Relaxed structures: Rh4CuAl3

One point defect at a time was put into Rh4CuAl3: Al vacancy (8-fold site); Cu vacancy. The perfect cell has 32 atoms. Its lattice was held, and the atoms relaxed.

A neutral Al vacancy (8-fold site) in Rh4CuAl3 (R-3m), 32-atom cell, relaxed in r2SCAN (VASP):
{"group": "R-3m", "cell": {"a": 8.387, "c": 20.584}, "sites": [["Al", "6c", 0, 0, 0.2474], ["Al", "9e", 0, 0.5, 0], ["Al", "18h", 0.0044, 0.5022, 0.751], ["Cu", "3b", 0, 0, 0.5], ["Cu", "9d", 0, 0.5, 0.5], ["Rh", "6c", 0, 0, 0.1228], ["Rh", "6c", 0, 0, 0.3742], ["Rh", "18h", 0.0001, 0.5, 0.6263], ["Rh", "18h", 0.0021, 0.501, 0.1235]]}

A neutral Al vacancy (8-fold site) in Rh4CuAl3 (R-3m), 32-atom cell, relaxed in PBEsol (VASP):
{"group": "R-3m", "cell": {"a": 8.366, "c": 20.529}, "sites": [["Al", "6c", 0, 0, 0.2471], ["Al", "9e", 0, 0.5, 0], ["Al", "18h", 0.0047, 0.5023, 0.7511], ["Cu", "3b", 0, 0, 0.5], ["Cu", "9d", 0, 0.5, 0.5], ["Rh", "6c", 0, 0, 0.1229], ["Rh", "6c", 0, 0, 0.3744], ["Rh", "18h", 0.0003, 0.5002, 0.6261], ["Rh", "18h", 0.0021, 0.5011, 0.1237]]}

A neutral Cu vacancy in Rh4CuAl3 (R-3m), 32-atom cell, relaxed in r2SCAN (VASP):
{"group": "R-3m", "cell": {"a": 8.387, "c": 20.584}, "sites": [["Al", "3b", 0, 0, 0.5], ["Al", "6c", 0, 0, 0.2528], ["Al", "9d", 0, 0.5, 0.5], ["Al", "18h", 0.002, 0.501, 0.7473], ["Cu", "9e", 0, 0.5, 0], ["Rh", "6c", 0, 0, 0.1259], ["Rh", "6c", 0, 0, 0.3771], ["Rh", "18h", 0.0004, 0.5002, 0.1264], ["Rh", "18h", 0.0024, 0.5012, 0.6237]]}

A neutral Cu vacancy in Rh4CuAl3 (R-3m), 32-atom cell, relaxed in PBEsol (VASP):
{"group": "R-3m", "cell": {"a": 8.366, "c": 20.529}, "sites": [["Al", "3b", 0, 0, 0.5], ["Al", "6c", 0, 0, 0.2529], ["Al", "9d", 0, 0.5, 0.5], ["Al", "18h", 0.002, 0.501, 0.7471], ["Cu", "9e", 0, 0.5, 0], ["Rh", "6c", 0, 0, 0.1258], ["Rh", "6c", 0, 0, 0.3769], ["Rh", "18h", 0.0004, 0.5002, 0.1263], ["Rh", "18h", 0.0023, 0.5011, 0.6238]]}
